Relaxed point defects in Y4C7 (P21/c)

Each is one defect in a periodic cell, named by the atoms that it adds and removes. Nearby atoms may have rearranged, and its site needn't be the most stable one. Unless it was free, the lattice is the bulk crystal's, which may come from another functional.

One interstitial B atom (BC56Y32), relaxed in r2SCAN with the lattice free:
89
Lattice="-7.368 -0.0089 -0.006 -0.0152 -12.6858 0.0452 -2.1049 -25.4224 13.7748" pbc="T T T"
Y -4.672 -9.693 0.164
Y -0.986 -9.691 0.157
C -4.58 -1.484 0.637
C -6.533 -7.718 0.717
C -2.856 -7.722 0.735
C -0.904 -1.481 0.664
Y -6.503 -12.525 1.479
Y -2.818 -12.516 1.474
Y -4.464 -5.851 1.598
Y -0.776 -5.861 1.606
C -6.135 -7.675 1.979
C -2.463 -7.674 1.997
C -2.659 -4.182 2.045
C -6.374 -4.206 2.107
C -4.691 -10.899 2.402
C -1.027 -10.855 2.392
Y -4.648 -15.207 2.824
Y -0.952 -15.193 2.871
C -5.671 -7.414 3.191
C -2.006 -7.4 3.206
C -3.102 -17.103 3.34
C -6.801 -17.122 3.415
C -5.339 -10.78 3.525
C -1.638 -10.781 3.54
C -6.442 -13.761 3.683
C -2.797 -13.784 3.765
Y -3.808 -8.87 4.001
Y -7.499 -8.842 3.987
C -3.745 -17.2 4.472
C -7.385 -17.196 4.585
C -5.767 -10.516 4.772
C -2.061 -10.534 4.793
C -5.972 -13.999 4.885
C -2.228 -13.953 4.937
Y -7.612 -12.187 5.302
Y -3.98 -12.142 5.269
Y -1.998 -18.88 5.442
Y -5.575 -18.881 5.453
C -5.629 -13.989 6.177
C -1.744 -14.034 6.176
C -3.888 -20.579 6.278
C -7.564 -20.463 6.256
Y -3.712 -15.512 6.446
Y -7.378 -15.88 6.713
Y -5.761 -22.111 6.997
Y -2.04 -22.122 7.01
C -5.163 -17.505 7.548
C -7.575 -23.992 7.598
C -3.897 -24.001 7.589
B -3.696 -17.579 7.567
C -2.228 -17.564 7.564
Y -7.641 -19.402 8.433
Y -5.489 -25.834 8.482
Y -1.756 -25.843 8.532
Y -3.952 -19.693 8.635
C -3.496 -24.057 8.848
C -3.678 -27.454 8.92
C -7.186 -24.055 8.859
C -7.385 -27.616 8.961
C -5.882 -20.979 9.273
C -1.992 -20.93 9.328
Y -5.624 -29.23 9.798
Y -2.084 -29.203 9.808
C -6.734 -24.363 10.066
C -3.038 -24.324 10.06
C -7.82 -27.366 10.214
C -4.129 -27.288 10.176
C -6.427 -21.009 10.468
C -2.647 -21.017 10.467
C -7.509 -30.664 10.561
C -3.832 -30.726 10.656
Y -8.525 -22.944 10.913
Y -4.865 -22.931 10.909
C -8.465 -27.255 11.339
C -4.746 -27.289 11.332
C -3.158 -33.911 11.728
C -6.827 -33.905 11.767
C -7.051 -30.43 11.786
C -3.352 -30.451 11.86
Y -8.716 -32.229 12.241
Y -5.046 -32.233 12.3
Y -6.677 -25.609 12.27
Y -2.997 -25.604 12.28
C -8.604 -36.647 13.113
C -4.916 -36.642 13.111
C -6.688 -30.416 13.063
C -2.964 -30.409 13.123
Y -8.518 -28.447 13.642
Y -4.823 -28.438 13.628

One interstitial O atom (C56OY32), relaxed in r2SCAN with the lattice free:
89
Lattice="-7.4361 -0.0193 0.0137 -0.0329 -12.6368 0.0372 -2.1956 -25.3192 13.6931" pbc="T T T"
Y -1.023 -9.622 0.142
Y -4.732 -9.626 0.165
C -2.906 -7.684 0.649
C -6.621 -7.697 0.699
C -4.594 -1.467 0.678
C -0.872 -1.467 0.68
Y -6.57 -12.446 1.522
Y -2.857 -12.439 1.513
Y -4.432 -5.835 1.612
Y -0.735 -5.822 1.577
C -6.197 -7.642 1.948
C -2.487 -7.645 1.901
C -6.355 -4.176 2.04
C -2.639 -4.161 2.055
C -1.031 -10.861 2.445
C -4.736 -10.83 2.443
Y -4.683 -15.111 2.895
Y -0.967 -15.113 2.897
C -2.015 -7.401 3.111
C -5.734 -7.402 3.165
C -6.812 -17.036 3.322
C -3.136 -17.013 3.337
C -1.716 -10.72 3.545
C -5.424 -10.735 3.552
C -6.512 -13.713 3.736
C -2.791 -13.689 3.73
Y -7.596 -8.827 4.002
Y -3.893 -8.817 4.05
C -3.804 -17.088 4.449
C -7.446 -17.136 4.457
C -5.918 -10.55 4.782
C -2.179 -10.485 4.784
C -2.345 -13.973 4.943
C -6.062 -13.986 4.951
Y -7.841 -12.195 5.232
Y -4.118 -12.182 5.242
Y -1.812 -18.628 5.307
Y -5.71 -18.786 5.41
O -3.65 -19.654 5.808
C -7.811 -20.482 6.208
C -5.637 -14.065 6.197
C -1.915 -14.068 6.186
C -4.298 -20.776 6.361
Y -3.806 -15.976 6.746
Y -7.52 -15.971 6.775
Y -2.103 -22.057 7.026
Y -5.931 -22.094 7.061
C -5.684 -17.546 7.537
C -1.93 -17.455 7.517
C -7.828 -23.951 7.568
C -4.048 -23.994 7.556
Y -7.662 -19.198 8.328
Y -3.947 -19.181 8.271
Y -5.574 -25.829 8.513
Y -1.873 -25.817 8.502
C -7.355 -24.023 8.8
C -3.62 -24.024 8.801
C -7.494 -27.487 8.978
C -3.79 -27.483 8.969
C -2.132 -20.755 9.244
C -5.855 -20.769 9.299
Y -2.07 -29.161 9.741
Y -5.787 -29.179 9.767
C -6.86 -24.26 10
C -3.148 -24.254 10.016
C -7.961 -27.237 10.21
C -4.247 -27.237 10.206
C -6.535 -20.922 10.401
C -2.798 -20.908 10.358
C -7.63 -30.589 10.592
C -3.902 -30.606 10.553
Y -4.976 -22.841 10.844
Y -8.696 -22.857 10.859
C -8.645 -27.086 11.31
C -4.925 -27.091 11.31
C -3.274 -33.8 11.634
C -7.019 -33.811 11.674
C -7.163 -30.326 11.802
C -3.448 -30.33 11.764
Y -8.925 -32.142 12.098
Y -5.21 -32.136 12.079
Y -6.802 -25.507 12.246
Y -3.086 -25.496 12.239
C -6.714 -30.241 13.038
C -3.012 -30.234 13.007
C -8.783 -36.48 13.068
C -5.057 -36.468 13.061
Y -8.634 -28.316 13.583
Y -4.914 -28.311 13.592
